Relaxed structures: R-3c LaAlO3(10-14) on P21/m PbTi3O7(100)

2 cells of LaAlO3(10-14) on 2 of PbTi3O7(100), with [20-2-1] along [010]; the film is strained by +0.8% and +0.2% in the plane and −0.1% along its normal. The learned potential PET-MAD placed the film on the substrate, for up to three pairs of terminations. DFT then relaxed up to 6 Å on each side of the interface, with the rest of the substrate held and the rest of the film rigid, and the same atoms of each slab alone.

The interface (28 Al, 28 La, 168 O, 12 Pb and 36 Ti atoms), relaxed in r2SCAN+rVV10:
272
Lattice="7.6159 0 0 0 10.7219 0 0 0 51.84" pbc="T T F"
Pb 2.676 4.617 6.763
Pb 6.484 4.617 6.763
O 1.058 6.358 7.108
O 4.866 6.358 7.108
O 0.904 3.631 7.764
O 4.712 3.631 7.764
O 0.967 9.135 8.201
O 4.775 9.135 8.201
O 2.85 0.628 8.327
O 6.658 0.628 8.327
Ti 2.87 9.646 8.569
Ti 6.678 9.646 8.569
Ti 0.983 7.157 8.655
Ti 4.791 7.157 8.655
O 2.878 7.548 9.022
O 6.686 7.548 9.022
Ti 0.921 3.531 9.589
Ti 4.729 3.531 9.589
O 0.952 5.494 9.647
O 4.76 5.494 9.647
O 2.834 3.2 9.732
O 6.642 3.2 9.732
O 0.935 1.581 10.084
O 4.743 1.581 10.084
Ti 2.84 1.295 10.225
Ti 6.648 1.295 10.225
O 2.861 9.925 10.408
O 6.669 9.925 10.408
O 0.963 7.807 10.954
O 4.771 7.807 10.954
Ti 2.865 8.136 11.27
Ti 6.673 8.136 11.27
O 0.942 3.971 11.614
O 4.75 3.971 11.614
Ti 0.963 5.779 11.587
Ti 4.771 5.779 11.587
O 2.862 6.202 11.604
O 6.67 6.202 11.604
O 2.846 1.447 12.086
O 6.654 1.447 12.086
O 2.856 8.655 12.946
O 6.664 8.655 12.946
Pb 0.952 0.259 13.189
Pb 4.76 0.259 13.189
Pb 2.856 3.487 13.28
Pb 6.664 3.487 13.28
O 0.952 5.813 13.523
O 4.76 5.813 13.523
O 0.952 2.308 14.319
O 4.76 2.308 14.319
O 0.952 8.257 14.905
O 4.76 8.257 14.905
Ti 2.856 8.668 14.885
Ti 6.664 8.668 14.885
O 2.856 10.488 14.86
O 6.664 10.488 14.86
Ti 0.952 6.254 15.237
Ti 4.76 6.254 15.237
O 2.856 6.673 15.559
O 6.664 6.673 15.559
O 0.952 4.526 16.06
O 4.76 4.526 16.06
Ti 0.952 2.537 16.159
Ti 4.76 2.537 16.159
O 2.856 2.223 16.323
O 6.664 2.223 16.323
O 0.952 0.587 16.664
O 4.76 0.587 16.664
Ti 2.856 0.273 16.828
Ti 6.664 0.273 16.828
O 2.856 9.005 16.927
O 6.664 9.005 16.927
O 0.952 6.858 17.428
O 4.76 6.858 17.428
Ti 2.856 7.278 17.75
Ti 6.664 7.278 17.75
O 0.952 3.043 18.127
O 4.76 3.043 18.127
Ti 0.952 4.864 18.102
Ti 4.76 4.864 18.102
O 2.856 5.274 18.082
O 6.664 5.274 18.082
O 2.856 0.502 18.668
O 6.664 0.502 18.668
O 2.856 7.719 19.464
O 6.664 7.719 19.464
Pb 0.952 10.045 19.707
Pb 4.76 10.045 19.707
Pb 2.856 2.55 19.798
Pb 6.664 2.55 19.798
O 0.952 4.876 20.041
O 4.76 4.876 20.041
O 0.936 1.412 20.921
O 4.774 1.405 20.927
O 2.857 9.561 21.288
O 6.662 9.574 21.327
O 0.951 7.299 21.409
O 4.762 7.299 21.409
Ti 2.856 7.686 21.406
Ti 6.664 7.736 21.425
Ti 0.948 5.3 21.762
Ti 4.765 5.301 21.761
O 2.856 5.708 22.029
O 6.665 5.699 22.037
O 4.755 3.603 22.645
Ti 0.958 1.75 22.722
Ti 4.752 1.749 22.734
O 0.961 3.604 22.653
O 2.853 1.369 22.848
O 6.665 1.421 22.944
Ti 2.852 10.161 23.118
O 0.954 10.428 23.12
O 4.756 10.425 23.14
Ti 6.667 10.224 23.225
O 2.856 8.07 23.322
O 6.665 8.054 23.353
O 0.956 5.923 23.927
O 4.759 5.914 23.915
Ti 6.664 6.231 24.192
Ti 2.859 6.27 24.22
O 6.671 4.317 24.649
O 2.855 4.389 24.703
Ti 4.758 3.948 24.929
O 1.139 2.197 24.994
O 4.573 2.187 24.952
Ti 0.959 3.956 24.953
O 2.838 10.134 24.974
O 6.678 10.172 25.03
Pb 0.896 8.801 25.339
Pb 4.808 8.82 25.321
O 6.645 6.842 25.839
O 2.875 6.877 25.863
La 2.84 1.012 26.628
O 4.807 4.492 26.722
O 0.922 4.512 26.759
O 1.045 10.282 27.15
O 4.669 10.31 27.117
La 2.872 5.932 28.023
La 6.668 6.014 28.03
La 6.673 0.551 28.077
O 6.669 3.087 28.068
O 2.877 3.292 28.059
O 6.671 8.676 28.078
Al 0.931 3.355 28.197
Al 4.803 3.375 28.187
O 2.872 8.556 28.218
Al 1.051 8.868 28.316
Al 4.685 8.896 28.3
O 0.942 7.169 29.104
O 1.019 1.854 29.227
O 4.795 7.251 29.204
O 4.736 1.962 29.356
O 4.857 4.682 29.394
O 0.885 4.59 29.488
O 4.896 9.935 29.675
O 0.873 9.846 29.753
Al 0.996 0.669 30.736
La 2.885 3.237 30.709
O 2.865 5.939 30.675
Al 0.968 6.014 30.727
Al 4.77 6.002 30.721
Al 4.751 0.664 30.753
O 6.688 0.789 30.764
La 6.667 3.292 30.791
O 6.681 6.127 30.768
La 6.661 8.692 30.83
La 2.893 8.774 30.825
O 2.87 0.586 30.895
O 1.035 2.133 31.959
O 4.838 4.655 32.039
O 1.068 7.466 31.954
O 4.709 2.007 32.091
O 4.673 7.348 32.07
O 4.859 10.046 32.138
O 0.898 4.789 32.176
O 0.884 10.168 32.251
La 2.865 0.661 33.423
La 6.672 0.655 33.424
O 6.674 3.209 33.412
Al 0.964 3.338 33.424
Al 4.772 3.337 33.424
O 2.871 3.465 33.433
La 2.865 6.022 33.423
La 6.672 6.016 33.424
O 6.674 8.57 33.412
Al 0.964 8.699 33.424
Al 4.772 8.698 33.424
O 2.871 8.826 33.433
O 1.044 1.921 34.678
O 4.872 4.755 34.68
O 1.044 7.282 34.678
O 4.872 10.116 34.68
O 4.686 2.072 34.834
O 0.862 4.598 34.836
O 4.686 7.433 34.834
O 0.862 9.959 34.836
O 2.858 0.528 36.078
Al 0.957 0.657 36.09
Al 4.765 0.657 36.09
O 6.672 0.785 36.099
La 2.857 3.336 36.09
La 6.666 3.341 36.09
O 2.858 5.889 36.078
Al 0.957 6.018 36.09
Al 4.765 6.018 36.09
O 6.672 6.146 36.099
La 2.857 8.697 36.09
La 6.666 8.702 36.09
O 1.057 2.075 37.346
O 4.845 4.602 37.344
O 1.057 7.436 37.346
O 4.845 9.963 37.344
O 4.663 1.917 37.502
O 0.871 4.753 37.5
O 4.663 7.278 37.502
O 0.871 10.114 37.5
O 6.659 3.209 38.744
O 6.659 8.57 38.744
La 2.851 0.661 38.756
La 6.658 0.655 38.756
Al 0.95 3.338 38.756
Al 4.758 3.337 38.756
O 2.857 3.465 38.765
La 2.851 6.022 38.756
La 6.658 6.016 38.756
Al 0.95 8.699 38.756
Al 4.758 8.698 38.756
O 2.857 8.826 38.765
O 4.842 4.803 39.954
O 4.842 10.164 39.954
O 1.028 1.987 40.082
O 0.866 4.675 40.074
O 1.028 7.348 40.082
O 0.866 10.036 40.074
O 4.676 2.106 40.2
O 4.676 7.467 40.2
O 2.852 0.574 41.435
Al 0.943 0.65 41.423
Al 4.757 0.662 41.425
O 6.657 0.775 41.416
La 2.824 3.307 41.424
La 6.672 3.311 41.381
O 2.852 5.934 41.435
Al 0.943 6.011 41.423
Al 4.757 6.024 41.425
O 6.657 6.136 41.416
La 2.824 8.667 41.424
La 6.672 8.672 41.381
O 4.826 4.523 42.526
O 4.826 9.884 42.526
O 0.87 4.599 42.605
O 0.87 9.96 42.605
O 0.993 1.958 42.868
O 0.993 7.319 42.868
O 4.71 1.89 42.958
O 4.71 7.251 42.958
Al 0.932 3.499 44.026
Al 4.767 3.478 44
Al 4.767 8.839 44
Al 0.932 8.86 44.026
La 6.66 0.586 44.125
O 2.84 3.276 44.137
La 6.66 5.947 44.125
O 2.84 8.637 44.137
La 2.844 0.561 44.162
O 6.667 3.154 44.185
La 2.844 5.923 44.162
O 6.667 8.514 44.185
O 0.931 4.989 45.121
O 4.767 4.971 45.069
O 4.767 10.332 45.069
O 0.931 10.35 45.121

The strained slab of R-3c LaAlO3(10-14) alone (28 Al, 28 La and 84 O atoms), relaxed in r2SCAN+rVV10:
140
Lattice="7.6159 0 0 0 10.7219 0 0 0 32" pbc="T T F"
O 0.956 4.966 7.018
O 4.786 4.98 6.967
O 0.957 10.327 7.018
O 4.786 10.341 6.967
La 2.877 0.582 7.899
La 6.676 0.599 7.939
O 6.672 3.157 7.9
La 2.877 5.943 7.899
La 6.676 5.96 7.939
O 6.672 8.518 7.9
O 2.878 3.272 7.954
O 2.878 8.633 7.953
Al 0.952 3.484 8.083
Al 4.791 3.505 8.059
Al 0.952 8.845 8.083
Al 4.791 8.866 8.059
O 1.006 1.89 9.117
O 1.006 7.251 9.117
O 4.735 1.949 9.193
O 4.735 7.31 9.193
O 4.859 4.59 9.482
O 4.858 9.95 9.482
O 0.888 4.521 9.558
O 0.889 9.882 9.558
O 2.867 0.574 10.627
O 2.867 5.934 10.627
Al 4.775 0.646 10.658
Al 0.965 0.662 10.657
O 6.68 0.78 10.671
La 2.889 3.308 10.653
La 6.664 3.307 10.7
Al 0.965 6.022 10.657
Al 4.775 6.007 10.658
O 6.68 6.141 10.671
La 2.889 8.67 10.653
La 6.664 8.668 10.699
O 1.057 2.111 11.877
O 1.058 7.472 11.877
O 4.68 1.994 11.989
O 4.846 4.681 12.013
O 4.68 7.355 11.989
O 4.846 10.042 12.013
O 0.893 4.806 12.132
O 0.893 10.167 12.132
La 2.864 0.659 13.333
La 6.671 0.654 13.334
O 6.672 3.207 13.322
Al 0.963 3.336 13.333
Al 4.771 3.335 13.333
O 2.87 3.463 13.342
La 2.864 6.02 13.333
La 6.671 6.014 13.334
O 6.672 8.568 13.322
Al 0.963 8.697 13.333
Al 4.771 8.696 13.333
O 2.87 8.824 13.342
O 1.043 1.919 14.588
O 4.87 4.753 14.59
O 1.043 7.28 14.588
O 4.87 10.114 14.59
O 4.685 2.071 14.744
O 0.861 4.596 14.745
O 4.685 7.431 14.744
O 0.861 9.957 14.745
O 2.857 0.526 15.988
Al 0.956 0.655 15.999
Al 4.763 0.655 15.999
O 6.67 0.783 16.008
La 2.856 3.334 16
La 6.665 3.339 15.999
O 2.857 5.887 15.988
Al 0.956 6.016 15.999
Al 4.763 6.016 15.999
O 6.67 6.144 16.008
La 2.856 8.695 16
La 6.665 8.7 15.999
O 1.055 2.073 17.256
O 4.844 4.6 17.254
O 1.055 7.434 17.256
O 4.844 9.961 17.254
O 4.661 1.915 17.411
O 0.87 4.751 17.41
O 4.661 7.277 17.411
O 0.87 10.112 17.41
La 2.849 0.659 18.665
La 6.657 0.654 18.666
O 6.658 3.207 18.654
Al 0.948 3.336 18.666
Al 4.756 3.335 18.666
O 2.855 3.463 18.674
La 2.849 6.02 18.665
La 6.657 6.014 18.666
O 6.658 8.568 18.654
Al 0.948 8.697 18.666
Al 4.756 8.696 18.666
O 2.855 8.824 18.674
O 4.84 4.801 19.864
O 4.84 10.162 19.864
O 1.026 1.985 19.991
O 0.864 4.673 19.983
O 1.026 7.346 19.991
O 0.864 10.034 19.983
O 4.675 2.104 20.109
O 4.675 7.465 20.109
Al 0.942 0.648 21.332
O 2.85 0.572 21.345
Al 4.756 0.661 21.334
O 6.656 0.773 21.325
La 2.823 3.305 21.334
La 6.67 3.309 21.291
O 2.85 5.933 21.345
Al 0.942 6.009 21.332
Al 4.756 6.022 21.334
O 6.656 6.134 21.325
La 2.823 8.665 21.334
La 6.67 8.67 21.291
O 4.824 4.521 22.436
O 4.824 9.882 22.436
O 0.868 4.597 22.514
O 0.868 9.958 22.514
O 0.992 1.956 22.777
O 0.992 7.317 22.777
O 4.708 1.888 22.867
O 4.708 7.249 22.867
Al 0.931 3.498 23.936
Al 4.766 3.476 23.91
Al 4.766 8.837 23.91
Al 0.931 8.858 23.936
La 6.659 0.585 24.035
O 2.839 3.274 24.047
La 6.659 5.945 24.035
O 2.839 8.635 24.047
La 2.843 0.56 24.071
O 6.665 3.152 24.094
La 2.843 5.921 24.071
O 6.665 8.512 24.094
O 0.93 4.987 25.03
O 4.765 4.969 24.979
O 0.93 10.348 25.03
O 4.765 10.33 24.979

The interface (28 Al, 28 La, 168 O, 12 Pb and 36 Ti atoms), relaxed in r2SCAN+rVV10:
272
Lattice="7.6159 0 0 0 10.7219 0 0 0 51.84" pbc="T T F"
Pb 2.676 4.617 6.719
Pb 6.484 4.617 6.719
O 1.058 6.358 7.064
O 4.866 6.358 7.064
O 0.904 3.631 7.721
O 4.712 3.631 7.721
O 0.967 9.135 8.157
O 4.775 9.135 8.157
O 2.85 0.628 8.284
O 6.658 0.628 8.284
Ti 2.87 9.646 8.526
Ti 6.678 9.646 8.526
Ti 0.983 7.157 8.612
Ti 4.791 7.157 8.612
O 2.878 7.548 8.978
O 6.686 7.548 8.978
Ti 0.921 3.531 9.545
Ti 4.729 3.531 9.545
O 0.952 5.494 9.603
O 4.76 5.494 9.603
O 2.834 3.2 9.689
O 6.642 3.2 9.689
O 0.935 1.581 10.04
O 4.743 1.581 10.04
Ti 2.84 1.295 10.181
Ti 6.648 1.295 10.181
O 2.861 9.925 10.364
O 6.669 9.925 10.364
O 0.963 7.807 10.911
O 4.771 7.807 10.911
Ti 2.865 8.136 11.226
Ti 6.673 8.136 11.226
Ti 0.963 5.779 11.543
Ti 4.771 5.779 11.543
O 0.942 3.971 11.57
O 4.75 3.971 11.57
O 2.862 6.202 11.56
O 6.67 6.202 11.56
O 2.846 1.447 12.042
O 6.654 1.447 12.042
O 2.856 8.655 12.903
O 6.664 8.655 12.903
Pb 0.952 0.259 13.146
Pb 4.76 0.259 13.146
Pb 2.856 3.487 13.236
Pb 6.664 3.487 13.236
O 0.952 5.813 13.479
O 4.76 5.813 13.479
O 0.952 2.308 14.276
O 4.76 2.308 14.276
Ti 2.856 8.668 14.841
Ti 6.664 8.668 14.841
O 2.856 10.488 14.817
O 6.664 10.488 14.817
O 0.952 8.257 14.862
O 4.76 8.257 14.862
Ti 0.952 6.254 15.194
Ti 4.76 6.254 15.194
O 2.856 6.673 15.516
O 6.664 6.673 15.516
O 0.952 4.526 16.017
O 4.76 4.526 16.017
Ti 0.952 2.537 16.115
Ti 4.76 2.537 16.115
O 2.856 2.223 16.279
O 6.664 2.223 16.279
O 0.952 0.587 16.621
O 4.76 0.587 16.621
Ti 2.856 0.273 16.785
Ti 6.664 0.273 16.785
O 2.856 9.005 16.883
O 6.664 9.005 16.883
O 0.952 6.858 17.384
O 4.76 6.858 17.384
Ti 2.856 7.278 17.706
Ti 6.664 7.278 17.706
O 2.856 5.274 18.038
O 6.664 5.274 18.038
O 0.952 3.043 18.084
O 4.76 3.043 18.084
Ti 0.952 4.864 18.059
Ti 4.76 4.864 18.059
O 2.856 0.502 18.625
O 6.664 0.502 18.625
O 2.856 7.719 19.421
O 6.664 7.719 19.421
Pb 0.952 10.045 19.663
Pb 4.76 10.045 19.663
Pb 2.856 2.55 19.754
Pb 6.664 2.55 19.754
O 0.952 4.876 19.997
O 4.76 4.876 19.997
O 0.952 1.388 20.763
O 4.76 1.357 20.866
O 2.919 9.554 21.34
O 6.602 9.554 21.34
O 0.952 7.327 21.356
O 4.76 7.299 21.419
Ti 2.883 7.759 21.378
Ti 6.638 7.758 21.379
Ti 4.761 5.256 21.724
Ti 0.952 5.406 21.659
O 2.856 5.693 22.015
O 6.665 5.692 22.015
O 0.953 3.596 22.479
Ti 0.953 1.556 22.621
O 4.761 3.552 22.567
Ti 4.761 1.68 22.684
O 2.865 1.298 22.804
O 6.656 1.299 22.804
O 0.953 10.363 23.01
Ti 2.844 10.146 23.331
Ti 6.677 10.147 23.33
O 4.76 10.383 23.256
O 2.792 8.032 23.37
O 6.727 8.03 23.371
O 4.761 5.778 23.841
O 0.952 5.939 23.911
Ti 2.898 6.196 24.168
Ti 6.622 6.197 24.173
Ti 0.952 3.799 24.333
O 0.952 2.095 24.501
O 4.76 2.154 24.791
O 2.775 4.304 24.77
O 6.746 4.304 24.77
Ti 4.76 3.856 24.93
O 2.692 10.13 25.132
O 6.831 10.129 25.128
Pb 0.951 8.435 25.315
Pb 4.761 8.763 25.295
O 3.152 6.805 25.783
O 6.372 6.804 25.791
O 4.762 4.31 26.784
O 0.953 1.516 27.176
O 4.765 9.972 27.2
O 0.959 6.877 27.31
La 2.83 0.431 27.874
La 6.719 0.416 27.89
La 2.889 5.772 27.965
La 6.67 5.759 27.969
O 2.861 3.073 28.165
O 6.689 3.135 28.172
Al 4.771 3.181 28.232
O 2.857 8.459 28.249
O 6.7 8.525 28.248
Al 0.965 2.933 28.286
Al 0.967 8.312 28.416
Al 4.773 8.612 28.386
O 4.795 1.562 29.127
O 0.996 4.631 29.16
O 4.802 6.933 29.15
O 0.999 10.021 29.184
O 4.739 4.319 29.611
O 0.939 1.987 29.794
O 4.741 9.598 29.831
O 0.932 7.349 29.875
Al 4.769 0.421 30.801
O 6.673 0.373 30.806
Al 0.962 0.452 30.801
O 2.869 0.502 30.828
La 2.878 3.103 30.836
La 6.679 3.117 30.84
O 6.67 5.71 30.8
Al 0.96 5.792 30.82
O 2.872 5.845 30.805
Al 4.771 5.771 30.784
La 2.872 8.475 30.898
La 6.677 8.502 30.9
O 4.835 1.904 31.991
O 1.018 4.305 31.997
O 4.831 7.25 32.008
O 1.012 9.678 32.014
O 0.883 1.616 32.324
O 4.704 4.566 32.267
O 4.71 9.961 32.335
O 0.89 6.953 32.354
La 2.856 0.425 33.499
La 6.665 0.43 33.499
O 2.857 2.978 33.488
Al 0.956 3.106 33.499
Al 4.763 3.107 33.499
O 6.67 3.234 33.508
La 2.856 5.785 33.499
La 6.665 5.791 33.499
O 2.857 8.339 33.488
Al 0.956 8.467 33.499
Al 4.763 8.468 33.499
O 6.67 8.595 33.508
O 4.844 1.69 34.753
O 1.055 4.524 34.756
O 4.844 7.051 34.753
O 1.055 9.885 34.756
O 0.87 1.841 34.91
O 4.661 4.367 34.911
O 0.87 7.202 34.91
O 4.661 9.728 34.911
O 6.658 0.297 36.154
Al 0.948 0.426 36.165
Al 4.757 0.426 36.165
O 2.855 0.554 36.174
La 2.849 3.11 36.165
La 6.657 3.105 36.166
O 6.658 5.658 36.154
Al 0.948 5.787 36.165
Al 4.757 5.787 36.165
O 2.855 5.915 36.174
La 2.849 8.471 36.165
La 6.657 8.466 36.166
O 4.856 1.844 37.422
O 1.028 4.371 37.419
O 4.856 7.205 37.422
O 1.028 9.732 37.419
O 0.846 1.687 37.577
O 4.67 4.522 37.576
O 0.846 7.047 37.577
O 4.67 9.883 37.576
La 2.841 0.425 38.832
La 6.65 0.43 38.831
O 2.843 2.978 38.82
Al 0.941 3.106 38.831
Al 4.749 3.107 38.831
O 6.656 3.234 38.84
La 2.841 5.785 38.832
La 6.65 5.791 38.831
O 2.843 8.339 38.82
Al 0.941 8.467 38.831
Al 4.749 8.468 38.831
O 6.656 8.595 38.84
O 4.808 1.622 40.012
O 1.014 4.59 40.014
O 4.808 6.983 40.012
O 1.014 9.95 40.014
O 0.88 1.89 40.299
O 4.678 4.322 40.298
O 0.88 7.251 40.299
O 4.678 9.682 40.298
Al 0.936 0.428 41.5
Al 4.743 0.424 41.499
O 6.647 0.357 41.5
O 2.839 0.494 41.513
La 2.831 3.101 41.48
La 6.641 3.115 41.478
O 6.647 5.718 41.5
Al 0.936 5.789 41.5
Al 4.743 5.785 41.499
O 2.839 5.855 41.513
La 2.831 8.462 41.48
La 6.641 8.476 41.478
O 4.782 1.921 42.568
O 0.965 4.291 42.57
O 4.782 7.282 42.568
O 0.965 9.652 42.57
O 0.898 1.651 43.09
O 4.711 4.561 43.089
O 0.898 7.012 43.09
O 4.711 9.922 43.089
Al 4.742 2.896 44.078
Al 0.931 3.317 44.079
Al 4.742 8.257 44.078
Al 0.931 8.678 44.079
La 2.828 0.435 44.229
La 6.636 0.42 44.231
O 2.83 3.074 44.182
O 6.638 3.141 44.19
La 2.828 5.796 44.229
La 6.636 5.781 44.231
O 2.83 8.435 44.182
O 6.638 8.502 44.19
O 4.747 1.429 45.167
O 0.942 4.782 45.166
O 4.747 6.79 45.167
O 0.942 10.143 45.166

The strained slab of R-3c LaAlO3(10-14) alone (28 Al, 28 La and 84 O atoms), relaxed in r2SCAN+rVV10:
140
Lattice="7.6159 0 0 0 10.7219 0 0 0 32" pbc="T T F"
O 0.961 1.434 6.992
O 4.77 4.766 6.993
O 0.961 6.795 6.992
O 4.77 10.127 6.992
La 2.88 0.424 7.914
La 6.688 0.414 7.916
La 2.88 5.785 7.915
La 6.688 5.775 7.916
O 2.877 3.071 7.972
O 6.685 3.128 7.978
O 2.877 8.432 7.972
O 6.685 8.489 7.978
Al 0.97 2.889 8.079
Al 4.776 3.311 8.079
Al 0.97 8.249 8.079
Al 4.776 8.672 8.079
O 4.803 1.641 9.056
O 1.001 4.558 9.055
O 4.804 7.002 9.056
O 1.001 9.919 9.055
O 0.939 1.92 9.589
O 4.74 4.279 9.589
O 0.939 7.281 9.589
O 4.74 9.64 9.589
O 6.677 0.351 10.635
O 2.87 0.487 10.647
O 6.677 5.712 10.635
O 2.87 5.848 10.647
Al 0.964 0.42 10.658
Al 4.773 0.418 10.658
La 2.875 3.093 10.676
La 6.684 3.106 10.674
Al 0.964 5.781 10.658
Al 4.773 5.779 10.658
La 2.875 8.454 10.676
La 6.684 8.467 10.674
O 4.839 1.89 11.85
O 1.021 4.31 11.85
O 4.839 7.251 11.85
O 1.021 9.671 11.85
O 0.888 1.613 12.147
O 4.708 4.586 12.149
O 0.888 6.974 12.147
O 4.708 9.947 12.149
La 2.859 0.417 13.334
La 6.668 0.422 13.333
O 2.86 2.97 13.322
Al 0.959 3.098 13.334
Al 4.767 3.099 13.334
O 6.674 3.226 13.342
La 2.859 5.778 13.334
La 6.668 5.783 13.333
O 2.86 8.331 13.322
Al 0.959 8.459 13.334
Al 4.767 8.46 13.334
O 6.674 8.587 13.342
O 4.847 1.683 14.588
O 1.059 4.517 14.59
O 4.847 7.044 14.588
O 1.059 9.878 14.59
O 0.873 1.834 14.744
O 4.665 4.359 14.745
O 0.873 7.195 14.744
O 4.665 9.72 14.745
O 6.661 0.29 15.988
Al 0.952 0.419 16
Al 4.76 0.418 16
O 2.858 0.546 16.009
La 2.853 3.102 15.999
La 6.66 3.097 16
O 6.661 5.651 15.988
Al 0.952 5.78 16
Al 4.76 5.779 16
O 2.858 5.907 16.009
La 2.853 8.463 15.999
La 6.66 8.458 16
O 4.859 1.836 17.256
O 1.032 4.363 17.254
O 4.859 7.197 17.256
O 1.032 9.724 17.254
O 0.849 1.679 17.412
O 4.674 4.514 17.41
O 0.849 7.04 17.412
O 4.674 9.875 17.41
La 2.845 0.417 18.666
La 6.653 0.422 18.666
O 2.846 2.97 18.654
Al 0.945 3.098 18.666
Al 4.752 3.099 18.666
O 6.659 3.226 18.675
La 2.845 5.778 18.666
La 6.653 5.783 18.666
O 2.846 8.331 18.654
Al 0.945 8.459 18.666
Al 4.752 8.46 18.666
O 6.659 8.587 18.675
O 4.811 1.614 19.846
O 1.017 4.582 19.849
O 4.811 6.975 19.846
O 1.017 9.943 19.849
O 0.884 1.883 20.134
O 4.682 4.314 20.133
O 0.884 7.243 20.134
O 4.682 9.675 20.133
O 6.65 0.349 21.334
Al 0.94 0.42 21.334
Al 4.747 0.416 21.334
O 2.842 0.486 21.348
La 2.834 3.093 21.314
La 6.644 3.107 21.312
O 6.65 5.71 21.334
Al 0.94 5.781 21.334
O 2.842 5.847 21.348
Al 4.747 5.777 21.334
La 2.834 8.454 21.314
La 6.644 8.468 21.312
O 4.785 1.913 22.403
O 0.968 4.283 22.404
O 4.785 7.274 22.403
O 0.968 9.644 22.404
O 0.901 1.644 22.924
O 4.714 4.554 22.924
O 0.901 7.005 22.924
O 4.714 9.915 22.924
Al 4.745 2.888 23.912
Al 0.935 3.309 23.913
Al 4.745 8.249 23.912
Al 0.935 8.67 23.913
O 2.833 3.066 24.017
O 6.641 3.133 24.024
O 2.833 8.427 24.017
O 6.641 8.494 24.024
La 2.831 0.428 24.063
La 6.639 0.412 24.066
La 2.831 5.789 24.063
La 6.639 5.773 24.066
O 4.751 1.421 25.001
O 0.945 4.774 25.001
O 4.751 6.782 25.001
O 0.945 10.135 25.001
